Relaxed surfaces of Ta2Nb3C4 (C2/m)

Miller indices refer to the conventional cell with roughly a = 10.5 Å, b = 3.2 Å, c = 7.8 Å, beta = 120.0°. A slab's termination, or an adsorbate's site, needn't be the most stable one. Unless it was free, the lattice is the bulk crystal's, which may come from another functional.

A (31-2) slab (16 C, 12 Nb and 8 Ta atoms), relaxed in r2SCAN:
36
Lattice="7.0018 0 0 -0.0659 7.0482 0 0 0 21.7312" pbc="T T F"
C 2.146 0.743 7.446
C 6.262 2.145 7.431
C 0.708 4.923 7.423
C 4.808 6.317 7.42
Ta 4.269 1.281 7.642
Nb 5.668 4.295 7.641
Nb -0.039 7.038 7.64
Nb 1.306 2.791 7.652
Ta 2.699 5.737 7.703
C 6.999 0 9.716
Ta 2.102 0.71 9.709
C 4.183 1.442 9.706
C 5.577 4.246 9.71
Nb 6.297 2.129 9.808
C 1.409 2.796 9.76
Ta 3.488 3.505 9.826
Nb 0.67 4.942 9.803
Nb 4.859 6.369 9.809
Nb 7 0.002 11.922
Nb 4.188 1.429 11.929
Ta 1.369 2.867 11.905
Nb 5.562 4.242 11.924
C 6.282 2.125 12.021
C 3.449 3.576 11.971
C 0.675 4.93 12.025
Ta 2.755 5.661 12.023
C 4.86 6.371 12.015
Ta 2.158 0.635 14.028
Nb 6.192 2.076 14.09
Nb 3.552 3.581 14.08
Ta 0.589 5.09 14.089
Nb 4.831 6.382 14.091
C 0.049 0.055 14.311
C 4.149 1.449 14.309
C 5.597 4.226 14.301
C 2.711 5.628 14.285

A (31-2) slab with O added as an adsorbate (16 C, 12 Nb, 1 O and 8 Ta atoms), relaxed in r2SCAN with the first 18 atoms held:
37
Lattice="7.0018 0 0 -0.0659 7.0482 0 0 0 21.7312" pbc="T T F"
C 2.146 0.743 6.196
C 6.262 2.145 6.181
C 0.708 4.923 6.173
C 4.808 6.317 6.17
Ta 4.269 1.281 6.392
Nb 1.306 2.791 6.402
Nb 5.668 4.295 6.391
Nb -0.039 7.038 6.39
Ta 2.699 5.737 6.453
C 6.999 0 8.466
Ta 2.102 0.71 8.459
C 4.183 1.442 8.456
C 1.409 2.796 8.51
C 5.577 4.246 8.46
Nb 6.297 2.129 8.558
Ta 3.488 3.505 8.576
Nb 0.67 4.942 8.553
Nb 4.859 6.369 8.559
Nb 0.021 0.009 10.668
Nb 4.16 1.415 10.685
Ta 1.388 2.839 10.67
C 3.452 3.579 10.718
Nb 5.558 4.249 10.666
C 6.272 2.121 10.78
C 0.674 4.917 10.789
Ta 2.748 5.67 10.763
C 4.866 6.368 10.766
Ta 2.144 0.669 12.761
Nb 6.191 2.048 12.831
Nb 3.566 3.586 12.814
Ta 0.598 5.082 12.833
Nb 4.827 6.394 12.828
O 1.34 2.853 12.927
C 5.579 4.232 13.035
C 2.717 5.641 13.02
C 0.041 0.03 13.069
C 4.156 1.451 13.071

A (31-2) slab (16 C, 12 Nb and 8 Ta atoms), relaxed in HSE06+D4 with the first 18 atoms held:
36
Lattice="7.0018 0 0 -0.0659 7.0482 0 0 0 21.7312" pbc="T T F"
C 2.146 0.743 6.196
C 6.262 2.145 6.181
C 0.708 4.923 6.173
C 4.808 6.317 6.17
Ta 4.269 1.281 6.392
Nb 1.306 2.791 6.402
Nb 5.668 4.295 6.391
Nb -0.039 7.038 6.39
Ta 2.699 5.737 6.453
C 6.999 0 8.466
Ta 2.102 0.71 8.459
C 4.183 1.442 8.456
C 1.409 2.796 8.51
C 5.577 4.246 8.46
Nb 6.297 2.129 8.558
Ta 3.488 3.505 8.576
Nb 0.67 4.942 8.553
Nb 4.859 6.369 8.559
Nb 6.979 0.002 10.64
Nb 4.196 1.436 10.646
Ta 1.365 2.866 10.643
Nb 5.563 4.246 10.647
C 6.275 2.13 10.738
C 3.456 3.572 10.701
C 0.665 4.936 10.738
Ta 2.752 5.656 10.732
C 4.852 6.369 10.734
Ta 2.152 0.635 12.711
Nb 6.177 2.074 12.784
Nb 3.555 3.589 12.78
Ta 0.585 5.1 12.789
Nb 4.818 6.386 12.786
C 0.037 0.058 12.995
C 4.141 1.45 12.99
C 5.592 4.226 12.989
C 2.714 5.626 12.978

A (31-2) slab with O added as an adsorbate (16 C, 12 Nb, 1 O and 8 Ta atoms), relaxed in HSE06+D4 with the first 18 atoms held:
37
Lattice="7.0018 0 0 -0.0659 7.0482 0 0 0 21.7312" pbc="T T F"
C 2.146 0.743 6.196
C 6.262 2.145 6.181
C 0.708 4.923 6.173
C 4.808 6.317 6.17
Ta 4.269 1.281 6.392
Nb 1.306 2.791 6.402
Nb 5.668 4.295 6.391
Nb -0.039 7.038 6.39
Ta 2.699 5.737 6.453
C 6.999 0 8.466
Ta 2.102 0.71 8.459
C 4.183 1.442 8.456
C 1.409 2.796 8.51
C 5.577 4.246 8.46
Nb 6.297 2.129 8.558
Ta 3.488 3.505 8.576
Nb 0.67 4.942 8.553
Nb 4.859 6.369 8.559
Nb 0.016 0.013 10.638
Nb 5.562 4.255 10.642
Nb 4.164 1.422 10.654
C 6.268 2.123 10.743
Ta 1.387 2.852 10.657
C 3.461 3.583 10.697
Ta 2.749 5.675 10.724
C 4.869 6.374 10.731
C 0.668 4.932 10.753
Ta 2.152 0.672 12.71
Nb 6.185 2.052 12.778
Nb 3.573 3.601 12.766
Ta 0.599 5.091 12.786
Nb 4.829 6.404 12.774
O 1.341 2.86 12.888
C 0.04 0.039 13
C 4.163 1.461 13.001
C 5.578 4.235 12.979
C 2.723 5.648 12.963

A (31-2) slab (20 C, 15 Nb and 10 Ta atoms), relaxed in r2SCAN:
45
Lattice="7.0018 0 0 -0.0659 7.0482 0 0 0 23.9648" pbc="T T F"
C 2.136 0.754 7.449
C 6.249 2.159 7.416
C 0.696 4.935 7.427
C 4.797 6.325 7.41
Ta 4.264 1.299 7.638
Nb 1.297 2.802 7.648
Nb 5.657 4.31 7.632
Nb -0.056 7.047 7.64
Ta 2.692 5.755 7.693
C 0.001 0.001 9.741
Ta 2.097 0.708 9.702
C 4.182 1.438 9.723
C 5.577 4.245 9.727
Nb 6.292 2.128 9.783
C 1.412 2.798 9.751
Ta 3.503 3.495 9.803
Nb 0.649 4.948 9.796
Nb 4.858 6.375 9.784
Ta 1.351 2.89 11.887
C 3.443 3.569 11.942
Nb 4.22 1.449 11.972
C 6.288 2.117 11.98
Nb 5.572 4.248 11.982
C 0.7 4.926 12.023
C 4.857 6.378 11.985
Nb 6.924 7.046 11.993
Ta 2.791 5.605 12.078
C 0.027 0.009 14.242
C 4.207 1.446 14.224
Nb 6.287 2.12 14.181
Nb 3.493 3.547 14.169
C 5.567 4.25 14.238
Ta 0.64 5 14.162
C 2.73 5.697 14.214
Nb 4.853 6.367 14.182
Ta 2.111 0.739 14.262
Ta 6.946 0.148 16.327
Nb 4.198 1.448 16.325
Ta 1.451 2.74 16.272
Nb 5.487 4.185 16.332
Nb 2.845 5.693 16.317
C 2.073 0.693 16.516
C 3.446 3.56 16.538
C 4.895 6.336 16.548
C 6.347 2.17 16.555

A (101) slab (20 C, 15 Nb and 10 Ta atoms), relaxed in r2SCAN:
45
Lattice="3.164 0 0 0 15.769 0 0 0 23.8235" pbc="T T F"
C 1.582 1.506 7.369
C 1.582 7.937 7.438
C 1.582 11.142 7.402
C 1.582 4.759 7.507
Ta 0 0.129 7.596
Nb 0 3.194 7.61
Nb 0 6.395 7.606
Nb 0 9.477 7.642
Ta 0 12.507 7.591
C 0 0.039 9.65
Nb 1.582 1.665 9.723
C 0 3.223 9.695
Nb 1.582 4.791 9.711
C 0 6.4 9.695
Ta 1.582 7.886 9.718
Ta 1.582 11.096 9.749
C 0 12.589 9.676
Nb 1.582 14.183 9.755
Nb 0 0.06 11.809
C 1.582 1.659 11.924
Ta 0 3.114 11.905
Ta 0 6.435 11.919
C 1.582 7.89 11.899
C 1.582 11.075 11.915
Nb 0 12.659 11.912
C 1.582 14.243 11.908
Nb 0 9.489 12.015
Ta 1.582 1.663 14.106
C 0 3.149 14.128
Nb 1.582 4.758 14.113
C 0 6.326 14.129
Nb 1.582 7.884 14.1
Nb 1.582 11.135 14.069
C 0 12.729 14.148
Ta 1.582 14.222 14.074
C 0 9.51 14.174
Nb 0 0.072 16.181
Nb 0 3.154 16.218
Nb 0 6.355 16.214
Ta 0 9.42 16.228
Ta 0 12.811 16.232
C 1.582 4.79 16.316
C 1.582 1.612 16.385
C 1.582 14.176 16.422
C 1.582 8.043 16.455

A (201) slab (16 C, 12 Nb and 8 Ta atoms), relaxed in r2SCAN:
36
Lattice="3.164 0 0 1.582 11.268 0 0 0 26.6505" pbc="T T F"
Ta 1.582 8.848 7.63
C 3.164 7.481 7.695
Nb 1.582 5.938 8.231
C 3.164 4.41 8.328
Nb 1.582 2.952 8.796
C 3.164 1.347 8.967
Nb 3.164 11.116 9.304
C 1.582 9.45 9.594
Ta 3.164 7.984 9.985
Ta 3.164 4.811 10.576
C 1.582 3.357 10.858
Nb 3.164 1.78 11.17
C 1.582 0.238 11.42
Nb 1.582 9.974 11.739
C 3.164 8.397 12.09
Nb 1.582 6.839 12.477
C 3.164 5.265 12.718
Ta 1.582 3.845 13.014
Ta 1.582 0.594 13.636
C 1.582 10.442 13.933
Nb 3.164 8.868 14.173
C 1.582 7.31 14.561
Nb 3.164 5.734 14.912
C 1.582 4.201 15.23
Nb 3.164 2.66 15.48
C 1.582 1.082 15.792
Ta 1.582 10.896 16.075
Ta 1.582 7.723 16.666
C 3.164 6.257 17.057
Nb 1.582 4.592 17.346
C 3.164 3.092 17.684
Nb 1.582 1.487 17.855
C 3.164 0.029 18.323
Nb 3.164 9.769 18.419
Ta 3.164 6.859 19.021
C 1.582 8.227 18.955

A (001) slab (8 C, 6 Nb and 4 Ta atoms), relaxed in r2SCAN:
18
Lattice="3.164 0 0 -1.582 5.2113 0 0 0 26.8211" pbc="T T F"
Ta 0 4.794 7.608
C 0 0.923 7.929
Nb 1.582 2.288 8.758
C 0 3.805 9.393
Nb 0 0.045 10.124
C 1.582 1.473 10.749
Nb 0 2.928 11.359
C 1.582 4.34 12.127
Ta 1.582 0.45 12.703
Ta 1.582 3.409 14.118
C 0 4.731 14.694
Nb 0 0.931 15.462
C 1.582 2.386 16.072
Nb 0 3.815 16.697
C 0 0.054 17.428
Nb 1.582 1.571 18.063
C 0 2.937 18.892
Ta 1.582 4.276 19.213
